Relaxed structures from a DFT study of an adlayer of Al(CH3) on Ru(0001)

They can include metastable forms and reference structures, such as a clean host or a free molecule. Learned potentials proposed many of the starting structures, and made any amorphous part.

A slab (Al12C12H36Ru64), relaxed in rev-vdW-DF2 with the first 32 atoms held:
124
Lattice="10.8425 0 0 -5.4212 9.3898 0 0 0 25" pbc="T T F"
Ru 0 1.565 6
Ru 2.711 1.565 6
Ru 5.421 1.565 6
Ru 8.132 1.565 6
Ru -1.355 3.912 6
Ru 1.355 3.912 6
Ru 4.066 3.912 6
Ru 6.777 3.912 6
Ru -2.711 6.26 6
Ru 0 6.26 6
Ru 2.711 6.26 6
Ru 5.421 6.26 6
Ru -4.066 8.607 6
Ru -1.355 8.607 6
Ru 1.355 8.607 6
Ru 4.066 8.607 6
Ru 1.355 0.783 8.138
Ru 4.066 0.783 8.138
Ru 6.777 0.783 8.138
Ru 9.487 0.783 8.138
Ru 0 3.13 8.138
Ru 2.711 3.13 8.138
Ru 5.421 3.13 8.138
Ru 8.132 3.13 8.138
Ru -1.355 5.477 8.138
Ru 1.355 5.477 8.138
Ru 4.066 5.477 8.138
Ru 6.777 5.477 8.138
Ru -2.711 7.825 8.138
Ru 0 7.825 8.138
Ru 2.711 7.825 8.138
Ru 5.421 7.825 8.138
Ru 2.713 1.561 10.214
Ru 5.432 1.56 10.232
Ru 1.363 3.914 10.236
Ru 4.073 3.915 10.236
Ru -0.004 6.251 10.226
Ru 2.723 6.258 10.238
Ru -1.347 8.606 10.237
Ru 1.366 8.605 10.238
Ru 0.004 1.567 10.261
Ru 8.134 1.558 10.278
Ru -1.348 3.91 10.27
Ru 6.776 3.908 10.256
Ru -2.704 6.258 10.272
Ru 5.423 6.253 10.279
Ru -4.056 8.601 10.262
Ru 4.066 8.603 10.267
Ru 6.719 0.745 12.303
Ru 1.385 0.8 12.306
Ru 4.013 5.441 12.308
Ru -1.327 5.49 12.334
Ru 4.075 0.804 12.359
Ru 9.498 0.763 12.426
Ru 2.734 3.12 12.357
Ru 5.403 3.112 12.365
Ru 8.121 3.142 12.415
Ru 0.042 3.163 12.425
Ru 1.365 5.5 12.37
Ru 6.789 5.455 12.424
Ru -2.658 7.838 12.428
Ru 0.024 7.814 12.365
Ru 2.698 7.811 12.387
Ru 5.412 7.836 12.418
Al 8.02 1.493 14.27
Al 0.061 1.585 14.347
Al 5.33 6.211 14.279
Al -4.02 8.673 14.332
Al 4.048 2.328 14.395
Al -1.348 3.865 14.41
Al 1.683 4.084 14.403
Al -2.737 6.289 14.421
Al 1.325 7.022 14.418
Al -1.042 8.797 14.402
Al 6.576 3.795 14.45
Al 3.897 8.507 14.482
H 4.166 4.632 15.732
H -0.332 5.09 15.694
H 3.316 6.153 15.697
H -1.139 6.52 15.681
H 1.595 9.169 15.735
H 6.119 1.272 15.78
C -1.375 5.445 15.758
C 4.299 5.708 15.838
C 1.183 0.681 15.887
C 7.122 0.855 15.863
H 2.225 0.325 15.959
H 1.401 1.76 15.95
C -1.131 2.614 16.13
C -3.709 7.062 16.144
H 6.308 7.749 16.35
H 9.776 1.545 16.351
C 4.055 2.33 16.429
C 6.685 3.851 16.488
C 1.624 4.041 16.456
C 1.266 6.981 16.481
C 4.001 8.544 16.524
C -1.107 8.757 16.452
H 8.74 2.879 16.559
H 6.785 6.129 16.595
H -0.367 3.093 16.746
H 0.669 0.391 16.808
H 3.188 1.812 16.841
H 2.516 4.554 16.816
H -1.717 5.258 16.783
H -2.879 7.424 16.755
H -0.23 9.292 16.817
H 7.522 1.051 16.864
H 4.928 1.84 16.859
H 6.712 2.85 16.919
H 1.653 3.055 16.927
H 4.038 3.331 16.859
H 5.813 4.34 16.924
H 7.562 4.381 16.863
H 0.785 4.564 16.918
H 4.645 5.938 16.852
H 0.391 6.463 16.871
H 2.121 6.466 16.919
H -1.047 7.765 16.904
H 1.233 7.974 16.928
H 3.122 8.047 16.927
H -1.962 9.246 16.928
H 9.419 0.147 16.983
H 4.851 8.008 16.954

A slab (Al12C12H36Ru64), relaxed in rev-vdW-DF2 with the first 32 atoms held:
124
Lattice="10.8425 0 0 -5.4212 9.3898 0 0 0 25" pbc="T T F"
Ru 0 1.565 6
Ru 2.711 1.565 6
Ru 5.421 1.565 6
Ru 8.132 1.565 6
Ru -1.355 3.912 6
Ru 1.355 3.912 6
Ru 4.066 3.912 6
Ru 6.777 3.912 6
Ru -2.711 6.26 6
Ru 0 6.26 6
Ru 2.711 6.26 6
Ru 5.421 6.26 6
Ru -4.066 8.607 6
Ru -1.355 8.607 6
Ru 1.355 8.607 6
Ru 4.066 8.607 6
Ru 1.355 0.783 8.138
Ru 4.066 0.783 8.138
Ru 6.777 0.783 8.138
Ru 9.487 0.783 8.138
Ru 0 3.13 8.138
Ru 2.711 3.13 8.138
Ru 5.421 3.13 8.138
Ru 8.132 3.13 8.138
Ru -1.355 5.477 8.138
Ru 1.355 5.477 8.138
Ru 4.066 5.477 8.138
Ru 6.777 5.477 8.138
Ru -2.711 7.825 8.138
Ru 0 7.825 8.138
Ru 2.711 7.825 8.138
Ru 5.421 7.825 8.138
Ru 2.708 1.561 10.223
Ru 5.428 1.563 10.23
Ru 1.366 3.913 10.238
Ru 0.006 6.255 10.214
Ru 2.729 6.252 10.249
Ru -1.35 8.608 10.237
Ru 1.36 8.604 10.23
Ru 0.004 1.563 10.267
Ru 8.13 1.557 10.274
Ru -1.348 3.901 10.255
Ru 4.076 3.92 10.255
Ru 6.777 3.909 10.266
Ru -2.704 6.26 10.263
Ru 5.426 6.256 10.286
Ru -4.06 8.605 10.268
Ru 4.064 8.604 10.255
Ru 6.715 0.742 12.296
Ru 1.38 0.803 12.322
Ru -1.315 5.474 12.295
Ru 4.034 5.456 12.33
Ru 4.069 0.803 12.364
Ru 9.487 0.763 12.422
Ru 0.051 3.146 12.42
Ru 2.734 3.124 12.371
Ru 5.406 3.111 12.377
Ru 8.119 3.134 12.418
Ru 1.368 5.501 12.364
Ru 6.78 5.463 12.432
Ru 0.016 7.813 12.357
Ru 2.687 7.81 12.362
Ru 5.406 7.834 12.422
Ru -2.675 7.857 12.426
Al 7.965 1.474 14.273
Al -2.554 6.247 14.304
Al -0.055 1.599 14.394
Al 4.053 2.3 14.413
Al -1.323 3.903 14.35
Al 1.662 4.113 14.412
Al 5.523 6.318 14.395
Al 1.316 7.052 14.396
Al 3.868 8.477 14.439
Al -4.035 8.64 14.387
Al -1.057 8.773 14.404
Al 6.588 3.826 14.458
H 4.108 4.468 15.33
H 3.285 6 15.465
H 1.562 1.929 15.615
C 4.246 5.51 15.625
H 2.359 0.499 15.689
C 1.319 0.859 15.735
H 1.413 9.364 15.845
C 7.038 1.041 15.922
H 6.077 1.544 15.858
H -0.449 4.942 15.904
C -1.474 5.351 15.859
H -1.18 6.412 15.91
C -1.031 2.418 16.137
C -3.968 7.284 16.136
H 8.905 2.969 16.402
C 1.334 7.056 16.436
H 9.601 1.416 16.526
C 3.992 2.308 16.473
C 6.66 3.995 16.486
C 1.594 4.085 16.475
H -3.077 6.779 16.523
C 4.032 8.497 16.471
C -1.193 8.706 16.454
H 6.024 6.758 16.58
H -0.228 2.838 16.747
H 4.47 5.526 16.702
H -3.952 8.23 16.689
H 0.968 0.726 16.767
H 2.465 4.64 16.825
H 6.835 5.012 16.838
H -1.974 5.081 16.795
H 2.24 6.607 16.843
H 4.925 9.006 16.838
H -0.352 9.284 16.843
H 7.481 1.26 16.9
H 3.142 1.766 16.886
H 1.671 3.098 16.938
H 3.905 3.326 16.854
H 5.708 3.683 16.912
H 0.502 6.492 16.859
H 4.066 7.487 16.883
H -1.104 7.719 16.918
H 1.271 8.052 16.876
H 3.169 8.982 16.932
H -2.087 9.146 16.904
H 4.868 1.869 16.952
H 7.412 3.358 16.963
H 0.742 4.57 16.959

A slab (Al12C12H36Ru64), relaxed in rev-vdW-DF2 with the first 32 atoms held:
124
Lattice="10.8425 0 0 -5.4212 9.3898 0 0 0 25" pbc="T T F"
Ru 0 1.565 6
Ru 2.711 1.565 6
Ru 5.421 1.565 6
Ru 8.132 1.565 6
Ru -1.355 3.912 6
Ru 1.355 3.912 6
Ru 4.066 3.912 6
Ru 6.777 3.912 6
Ru -2.711 6.26 6
Ru 0 6.26 6
Ru 2.711 6.26 6
Ru 5.421 6.26 6
Ru -4.066 8.607 6
Ru -1.355 8.607 6
Ru 1.355 8.607 6
Ru 4.066 8.607 6
Ru 1.355 0.783 8.138
Ru 4.066 0.783 8.138
Ru 6.777 0.783 8.138
Ru 9.487 0.783 8.138
Ru 0 3.13 8.138
Ru 2.711 3.13 8.138
Ru 5.421 3.13 8.138
Ru 8.132 3.13 8.138
Ru -1.355 5.477 8.138
Ru 1.355 5.477 8.138
Ru 4.066 5.477 8.138
Ru 6.777 5.477 8.138
Ru -2.711 7.825 8.138
Ru 0 7.825 8.138
Ru 2.711 7.825 8.138
Ru 5.421 7.825 8.138
Ru -0.001 1.566 10.213
Ru 2.71 1.56 10.25
Ru 8.128 1.561 10.236
Ru -1.353 3.913 10.233
Ru 1.354 3.911 10.238
Ru -2.705 6.257 10.249
Ru 0.014 6.26 10.219
Ru 2.727 6.252 10.246
Ru 1.363 8.607 10.23
Ru 4.069 8.606 10.242
Ru 5.433 1.557 10.255
Ru 4.072 3.916 10.267
Ru 6.783 3.906 10.286
Ru 5.424 6.253 10.272
Ru -4.06 8.608 10.254
Ru -1.344 8.6 10.283
Ru 1.308 0.81 12.288
Ru 6.79 0.764 12.311
Ru -1.323 5.487 12.282
Ru 4.05 5.486 12.331
Ru 4.057 0.806 12.421
Ru 9.488 0.781 12.368
Ru -0.002 3.127 12.367
Ru 2.698 3.13 12.361
Ru 5.398 3.119 12.436
Ru 8.174 3.091 12.421
Ru 1.366 5.47 12.368
Ru 6.773 5.492 12.438
Ru -2.734 7.817 12.427
Ru 0.062 7.798 12.414
Ru 2.721 7.821 12.377
Ru 5.42 7.831 12.377
Al 2.54 0.091 14.281
Al -2.514 4.707 14.291
Al -1.033 2.162 14.428
Al 6.827 2.282 14.379
Al 3.869 2.485 14.449
Al 1.317 3.896 14.385
Al 5.589 4.598 14.446
Al 1.692 6.824 14.43
Al -1.312 7.057 14.355
Al 4.058 8.651 14.4
Al -0.047 9.35 14.387
Al 6.581 7.119 14.469
H 4.124 6.471 15.286
H 3.296 4.94 15.416
C 4.253 5.432 15.599
H 1.56 9.011 15.625
C 6.739 0.691 15.744
H 7.783 1.047 15.704
H 0.666 0.011 15.874
C 1.625 0.52 15.937
H 1.414 1.585 15.86
H -1.166 4.532 15.916
C -1.464 5.592 15.858
H -0.441 6.005 15.904
C 6.86 3.668 16.147
C -1.028 8.514 16.135
C 1.341 3.894 16.429
H -1.939 7.977 16.414
H 4.194 0.135 16.509
C -1.19 2.24 16.476
C 4.037 2.453 16.48
H 7.772 4.146 16.518
C 1.606 6.859 16.49
C 6.662 6.947 16.495
C 3.999 8.635 16.463
H 6.033 4.192 16.64
H 6.87 2.705 16.669
H 4.441 5.43 16.684
H -0.226 8.098 16.749
H 6.388 0.824 16.776
H 4.923 1.933 16.846
H 2.252 4.339 16.829
H -1.968 5.863 16.792
H 6.866 5.935 16.845
H 2.476 6.301 16.842
H 3.909 7.615 16.834
H 2.073 0.303 16.912
H -0.355 1.657 16.872
H 8.752 1.808 16.919
H 3.168 1.976 16.937
H 1.274 2.9 16.873
H -1.095 3.228 16.936
H 4.079 3.463 16.895
H 0.515 4.462 16.86
H 5.702 7.232 16.922
H 4.878 9.064 16.946
H 3.154 9.177 16.886
H 0.751 6.374 16.969
H -3.446 7.605 16.971
H 1.684 7.846 16.953

A slab (Al13C13H39Ru64), relaxed in rev-vdW-DF2 with the first 32 atoms held:
129
Lattice="10.8425 0 0 -5.4212 9.3898 0 0 0 25" pbc="T T F"
Ru 0 1.565 6
Ru 2.711 1.565 6
Ru 5.421 1.565 6
Ru 8.132 1.565 6
Ru -1.355 3.912 6
Ru 1.355 3.912 6
Ru 4.066 3.912 6
Ru 6.777 3.912 6
Ru -2.711 6.26 6
Ru 0 6.26 6
Ru 2.711 6.26 6
Ru 5.421 6.26 6
Ru -4.066 8.607 6
Ru -1.355 8.607 6
Ru 1.355 8.607 6
Ru 4.066 8.607 6
Ru 1.355 0.783 8.138
Ru 4.066 0.783 8.138
Ru 6.777 0.783 8.138
Ru 9.487 0.783 8.138
Ru 0 3.13 8.138
Ru 2.711 3.13 8.138
Ru 5.421 3.13 8.138
Ru 8.132 3.13 8.138
Ru -1.355 5.477 8.138
Ru 1.355 5.477 8.138
Ru 4.066 5.477 8.138
Ru 6.777 5.477 8.138
Ru -2.711 7.825 8.138
Ru 0 7.825 8.138
Ru 2.711 7.825 8.138
Ru 5.421 7.825 8.138
Ru 2.71 1.564 10.233
Ru 5.421 1.58 10.225
Ru 8.17 1.58 10.227
Ru 1.366 3.897 10.242
Ru 4.068 3.91 10.239
Ru 0.003 6.266 10.232
Ru 2.709 6.273 10.243
Ru 0.013 1.555 10.27
Ru -1.347 3.918 10.267
Ru 6.771 3.912 10.252
Ru -2.706 6.263 10.265
Ru 5.409 6.256 10.274
Ru -4.058 8.583 10.268
Ru -1.337 8.583 10.266
Ru 1.365 8.609 10.265
Ru 4.057 8.598 10.273
Ru 6.795 0.868 12.227
Ru 1.4 0.758 12.294
Ru 4.083 0.777 12.289
Ru 3.994 5.445 12.294
Ru -1.333 5.507 12.314
Ru 1.347 5.466 12.338
Ru 9.487 0.771 12.423
Ru 0.026 3.138 12.429
Ru 2.73 3.124 12.399
Ru 5.392 3.135 12.373
Ru 8.122 3.155 12.41
Ru 6.753 5.466 12.407
Ru 0.022 7.807 12.444
Ru 5.401 7.824 12.443
Ru -2.669 7.84 12.489
Ru 2.689 7.813 12.47
H 3.391 1.545 13.891
Al 0.16 1.482 14.273
Al -1.326 3.956 14.326
Al 5.177 6.11 14.285
Al 1.222 9.122 14.251
Al 8.247 1.662 14.404
Al 6.667 3.842 14.437
Al 1.461 3.962 14.416
Al -2.769 6.18 14.353
Al -4.089 8.485 14.446
Al 1.51 6.639 14.475
Al 3.967 8.536 14.51
C 4.183 1.002 14.566
Al -1.25 8.398 14.591
H 5.132 1.522 14.701
Al 4.049 3.256 14.696
H 3.638 0.986 15.502
H -0.402 5.138 15.705
C 1.285 0.744 15.848
H 1.679 1.77 15.798
H 3.337 5.135 15.832
C -1.462 5.433 15.781
H -1.262 6.517 15.828
H 2.239 0.208 15.905
C 6.96 0.812 16.009
C 4.276 5.675 15.99
C -1.31 2.44 16.068
H 5.951 0.425 16.206
H 6.784 1.885 16.16
C -3.918 7.205 16.188
H -0.407 1.907 16.369
H 3.969 6.621 16.429
H -1.15 3.417 16.53
C 6.847 3.949 16.502
C 1.305 3.958 16.524
H 6.006 6.716 16.501
C 1.367 6.921 16.487
H -3.121 6.558 16.556
C 4.116 8.688 16.562
H 8.754 2.002 16.7
C 3.985 2.755 16.722
H 4.853 5.144 16.745
C -1.294 8.406 16.739
H 7.592 0.436 16.813
H 0.804 0.59 16.821
H 6.797 4.986 16.832
H -1.823 5.147 16.777
H 1.432 7.967 16.79
H 9.56 0.322 16.933
H 4.808 2.061 16.938
H 7.769 3.55 16.921
H 0.424 6.557 16.895
H -3.804 8.066 16.855
H 3.074 2.198 16.969
H 1.199 2.965 16.969
H 6.029 3.439 17.01
H 2.217 4.369 16.958
H 0.501 4.549 16.971
H 2.163 6.391 17.015
H 5.011 8.211 16.964
H 3.265 8.206 17.051
H -0.326 8.743 17.129
H -2.002 9.17 17.096
H -1.518 7.512 17.335
H 4.038 3.569 17.455

A slab (Al13C13H39Ru64), relaxed in rev-vdW-DF2 with the first 32 atoms held:
129
Lattice="10.8425 0 0 -5.4212 9.3898 0 0 0 25" pbc="T T F"
Ru 0 1.565 6
Ru 2.711 1.565 6
Ru 5.421 1.565 6
Ru 8.132 1.565 6
Ru -1.355 3.912 6
Ru 1.355 3.912 6
Ru 4.066 3.912 6
Ru 6.777 3.912 6
Ru -2.711 6.26 6
Ru 0 6.26 6
Ru 2.711 6.26 6
Ru 5.421 6.26 6
Ru -4.066 8.607 6
Ru -1.355 8.607 6
Ru 1.355 8.607 6
Ru 4.066 8.607 6
Ru 1.355 0.783 8.138
Ru 4.066 0.783 8.138
Ru 6.777 0.783 8.138
Ru 9.487 0.783 8.138
Ru 0 3.13 8.138
Ru 2.711 3.13 8.138
Ru 5.421 3.13 8.138
Ru 8.132 3.13 8.138
Ru -1.355 5.477 8.138
Ru 1.355 5.477 8.138
Ru 4.066 5.477 8.138
Ru 6.777 5.477 8.138
Ru -2.711 7.825 8.138
Ru 0 7.825 8.138
Ru 2.711 7.825 8.138
Ru 5.421 7.825 8.138
Ru 2.705 1.583 10.23
Ru 5.432 1.574 10.248
Ru 8.161 1.584 10.237
Ru 1.359 3.912 10.247
Ru -0.008 6.269 10.235
Ru 2.72 6.261 10.232
Ru 1.364 8.588 10.226
Ru 0.008 1.568 10.26
Ru -1.35 3.917 10.274
Ru 4.072 3.896 10.25
Ru 6.771 3.905 10.267
Ru -2.702 6.257 10.274
Ru 5.414 6.252 10.275
Ru -4.059 8.579 10.257
Ru -1.342 8.595 10.252
Ru 4.071 8.611 10.259
Ru 6.83 0.753 12.23
Ru 1.376 0.759 12.283
Ru 4.007 0.785 12.297
Ru 4.006 5.436 12.314
Ru -1.323 5.494 12.335
Ru 1.345 5.516 12.342
Ru 9.495 0.783 12.432
Ru 2.694 3.15 12.392
Ru 8.129 3.155 12.422
Ru 6.763 5.466 12.406
Ru 0.033 7.84 12.404
Ru 2.702 7.81 12.368
Ru 5.401 7.832 12.426
Ru 5.386 3.132 12.479
Ru 0.012 3.164 12.455
Ru -2.662 7.842 12.46
H 2.975 1.445 13.887
Al 5.65 1.322 14.152
Al 0.23 1.506 14.297
Al 8.158 1.554 14.341
Al 5.219 6.174 14.27
Al 1.396 4.119 14.414
Al -2.773 6.235 14.351
Al 1.424 6.999 14.401
Al -4.101 8.496 14.419
Al 3.877 8.559 14.444
Al -1.351 3.892 14.459
Al 6.727 3.884 14.485
C 3.752 0.96 14.598
Al 3.998 3.742 14.601
Al -1.066 8.367 14.579
H 3.121 0.332 15.22
H 3.929 1.762 15.337
H -0.442 5.306 15.653
H 1.377 9.228 15.724
C 6.87 0.922 15.845
C -1.49 5.612 15.777
H -1.304 6.698 15.841
C 1.125 0.733 16.02
H 3.349 5.314 15.979
C 4.276 5.889 15.991
H 5.862 1.276 16.142
H 1.75 1.63 16.089
H 3.896 6.906 16.092
C -1.327 2.764 16.229
C -3.894 7.157 16.173
H -3.579 9.34 16.302
H 6.883 6.087 16.393
C 1.328 7.007 16.448
H -0.486 2.124 16.482
C 6.798 3.911 16.543
C 1.295 4.073 16.49
C 3.884 8.862 16.498
H 8.622 2.284 16.617
C 4.003 3.025 16.627
H 6.031 7.551 16.62
C -1.128 8.568 16.726
H 9.318 0.526 16.771
H 7.395 1.091 16.793
H -1.81 5.367 16.795
H 0.454 6.482 16.827
H -3.068 7.53 16.784
H 0.428 0.706 16.86
H 3.124 2.43 16.9
H 4.863 2.407 16.911
H 1.254 3.06 16.893
H -1.189 3.61 16.909
H 0.447 4.589 16.939
H 4.81 5.679 16.919
H 2.192 6.521 16.9
H 1.266 7.997 16.898
H 6.742 2.915 16.98
H 7.702 4.354 16.954
H 2.168 4.535 16.951
H 5.957 4.452 16.967
H 3.006 8.428 16.978
H 4.743 8.419 17.011
H -0.253 9.148 17.035
H -1.979 9.193 17.039
H 4.019 3.862 17.333
H -1.132 7.697 17.395

A slab (Al13C13H39Ru64), relaxed in rev-vdW-DF2 with the first 32 atoms held:
129
Lattice="10.8425 0 0 -5.4212 9.3898 0 0 0 25" pbc="T T F"
Ru 0 1.565 6
Ru 2.711 1.565 6
Ru 5.421 1.565 6
Ru 8.132 1.565 6
Ru -1.355 3.912 6
Ru 1.355 3.912 6
Ru 4.066 3.912 6
Ru 6.777 3.912 6
Ru -2.711 6.26 6
Ru 0 6.26 6
Ru 2.711 6.26 6
Ru 5.421 6.26 6
Ru -4.066 8.607 6
Ru -1.355 8.607 6
Ru 1.355 8.607 6
Ru 4.066 8.607 6
Ru 1.355 0.783 8.138
Ru 4.066 0.783 8.138
Ru 6.777 0.783 8.138
Ru 9.487 0.783 8.138
Ru 0 3.13 8.138
Ru 2.711 3.13 8.138
Ru 5.421 3.13 8.138
Ru 8.132 3.13 8.138
Ru -1.355 5.477 8.138
Ru 1.355 5.477 8.138
Ru 4.066 5.477 8.138
Ru 6.777 5.477 8.138
Ru -2.711 7.825 8.138
Ru 0 7.825 8.138
Ru 2.711 7.825 8.138
Ru 5.421 7.825 8.138
Ru 2.7 1.583 10.203
Ru 5.447 1.578 10.214
Ru 0.007 6.255 10.247
Ru 2.709 6.251 10.249
Ru -4.066 8.603 10.242
Ru -1.35 8.594 10.199
Ru 1.366 8.613 10.232
Ru -0.014 1.566 10.271
Ru 8.151 1.57 10.278
Ru -1.351 3.896 10.273
Ru 1.346 3.904 10.277
Ru 4.073 3.911 10.287
Ru 6.798 3.906 10.287
Ru -2.713 6.259 10.251
Ru 5.438 6.255 10.255
Ru 4.072 8.619 10.262
Ru 4.066 0.784 12.194
Ru 1.372 0.792 12.317
Ru 6.756 0.763 12.344
Ru -1.356 5.483 12.33
Ru 4.071 5.544 12.31
Ru 0.014 7.848 12.317
Ru 2.705 3.116 12.393
Ru 5.426 3.118 12.438
Ru 1.366 5.486 12.385
Ru 6.77 5.489 12.397
Ru -2.714 7.85 12.372
Ru 2.698 7.808 12.364
Ru 5.425 7.805 12.38
Ru 9.488 0.74 12.48
Ru 0.008 3.121 12.488
Ru 8.134 3.129 12.483
Al 2.833 0.294 14.215
Al -1.292 7.02 14.223
Al 5.243 1.263 14.266
Al 4.047 4.014 14.298
Al 0.169 1.36 14.416
Al 8.019 1.379 14.414
Al 1.409 3.979 14.446
Al -1.338 4.114 14.436
Al 6.716 7.039 14.405
Al 1.377 7.095 14.358
Al 4.042 8.211 14.449
Al 6.747 4.019 14.477
H 3.217 5.814 15.821
H 4.973 5.807 15.825
C 4.093 5.161 15.894
C 4.147 0.877 16.038
H 3.083 0.692 16.308
C 7.548 1.125 16.343
C 0.646 7.211 16.255
C -3.55 7.26 16.336
C 0.452 1.048 16.374
C 1.677 3.786 16.441
C -1.28 4.411 16.443
H -0.426 7.007 16.445
H 7.498 0.055 16.538
H 4.317 1.843 16.549
C 6.583 3.929 16.492
H -2.589 6.761 16.544
C 3.939 8.074 16.471
H 4.695 0.097 16.585
H 0.808 8.232 16.621
H -3.399 8.313 16.608
H -5 9.371 16.591
H 1.402 1.439 16.749
H 6.595 1.56 16.658
H 2.556 3.167 16.669
H -0.369 4.942 16.724
H 5.68 3.384 16.796
H -2.152 4.984 16.769
H 3.04 7.548 16.813
H 0.823 3.326 16.933
H -1.295 3.43 16.942
H 4.089 4.703 16.888
H 1.846 4.755 16.92
H 6.503 4.928 16.931
H 1.177 6.531 16.937
H 4.788 7.511 16.871
H -0.337 1.518 16.981
H 8.315 1.538 17.016
H 7.428 3.43 16.961
H 3.943 9.049 16.956
H 6.588 6.855 17.078
H 8.463 2.213 19.25
H 7.099 5.271 19.238
H 0.621 6.381 19.235
H -2.692 6.711 19.177
H -0.605 2.026 19.253
H 1.362 4.757 19.258
Al -1.238 4.558 19.458
C -2.82 5.718 19.637
C -1.441 2.608 19.671
C 0.544 5.37 19.666
H 0.744 5.48 20.748
H -2.995 5.895 20.713
H 9.375 2.377 20.751

A slab (Al13C13H39Ru64), relaxed in rev-vdW-DF2 with the first 32 atoms held:
129
Lattice="10.8425 0 0 -5.4212 9.3898 0 0 0 25" pbc="T T F"
Ru 0 1.565 6
Ru 2.711 1.565 6
Ru 5.421 1.565 6
Ru 8.132 1.565 6
Ru -1.355 3.912 6
Ru 1.355 3.912 6
Ru 4.066 3.912 6
Ru 6.777 3.912 6
Ru -2.711 6.26 6
Ru 0 6.26 6
Ru 2.711 6.26 6
Ru 5.421 6.26 6
Ru -4.066 8.607 6
Ru -1.355 8.607 6
Ru 1.355 8.607 6
Ru 4.066 8.607 6
Ru 1.355 0.783 8.138
Ru 4.066 0.783 8.138
Ru 6.777 0.783 8.138
Ru 9.487 0.783 8.138
Ru 0 3.13 8.138
Ru 2.711 3.13 8.138
Ru 5.421 3.13 8.138
Ru 8.132 3.13 8.138
Ru -1.355 5.477 8.138
Ru 1.355 5.477 8.138
Ru 4.066 5.477 8.138
Ru 6.777 5.477 8.138
Ru -2.711 7.825 8.138
Ru 0 7.825 8.138
Ru 2.711 7.825 8.138
Ru 5.421 7.825 8.138
Ru 2.718 1.568 10.233
Ru 5.415 1.582 10.221
Ru 8.187 1.587 10.211
Ru 4.065 3.907 10.243
Ru 6.771 3.905 10.247
Ru -0.008 6.258 10.239
Ru 2.713 6.272 10.241
Ru 1.361 8.59 10.243
Ru 0.018 1.563 10.265
Ru -1.346 3.926 10.276
Ru 1.37 3.903 10.252
Ru -2.699 6.261 10.278
Ru 5.413 6.254 10.271
Ru -4.055 8.582 10.269
Ru -1.348 8.584 10.272
Ru 4.056 8.601 10.276
Ru 6.816 0.84 12.174
Ru 1.4 0.768 12.286
Ru 4.093 0.781 12.311
Ru 3.998 5.447 12.295
Ru 9.502 0.769 12.422
Ru 2.729 3.125 12.432
Ru 5.387 3.126 12.371
Ru 0.017 3.161 12.433
Ru 8.126 3.153 12.404
Ru 6.766 5.45 12.394
Ru -1.335 5.501 12.351
Ru 1.353 5.495 12.361
Ru 0.006 7.799 12.431
Ru 2.674 7.82 12.44
Ru 5.383 7.809 12.438
Ru -2.674 7.812 12.531
H 3.517 1.513 13.922
Al 6.152 0.027 14.208
Al 0.167 1.527 14.258
Al 8.117 1.557 14.309
Al 5.255 6.121 14.274
Al -1.377 3.832 14.413
Al 6.656 3.781 14.431
Al 1.425 4.031 14.41
Al -4.121 8.604 14.351
Al -2.891 6.141 14.464
Al 1.395 6.832 14.483
Al 3.91 8.539 14.485
C 4.275 0.923 14.628
Al 4.033 3.495 14.661
Al -1.363 8.278 14.655
H 5.044 1.65 14.919
H 3.628 0.872 15.504
H -0.357 5.197 15.548
H 3.179 5.06 15.673
C -1.421 5.396 15.757
C 4.07 5.687 15.793
H 3.577 6.664 15.762
C 1.183 0.73 15.893
H 1.597 1.751 15.856
H -1.319 6.486 15.876
H 2.13 0.188 16.033
C 7.053 0.809 15.978
C -1.338 2.591 16.139
C -3.921 6.946 16.202
H 1.292 9.163 16.163
H 9.75 1.537 16.282
H 6.263 1.456 16.355
C 1.36 3.985 16.519
C 6.715 3.955 16.491
H -4.134 7.964 16.542
C 4.003 2.841 16.646
H 6.074 6.361 16.556
C 1.273 6.899 16.552
C 4.041 8.554 16.56
H 7.88 0.86 16.687
H 8.59 2.761 16.711
H -0.554 3.116 16.683
H 0.633 0.61 16.833
H -1.639 5.032 16.769
H 4.408 5.562 16.828
C -1.349 8.393 16.774
H 3.144 2.196 16.862
H 4.879 2.237 16.907
H 5.8 4.412 16.856
H 7.535 4.56 16.868
H 0.384 6.389 16.918
H -3.091 6.654 16.856
H 4.863 7.932 16.921
H 9.599 0.138 17.042
H 1.328 2.982 16.953
H 6.778 2.995 17.007
H 2.23 4.449 16.981
H 0.514 4.52 16.952
H 2.12 6.396 17.021
H 1.219 7.881 17.029
H 3.136 8.14 17.01
H -0.517 9.067 17.025
H -2.242 8.902 17.169
H 3.97 3.646 17.391
H -1.228 7.511 17.415
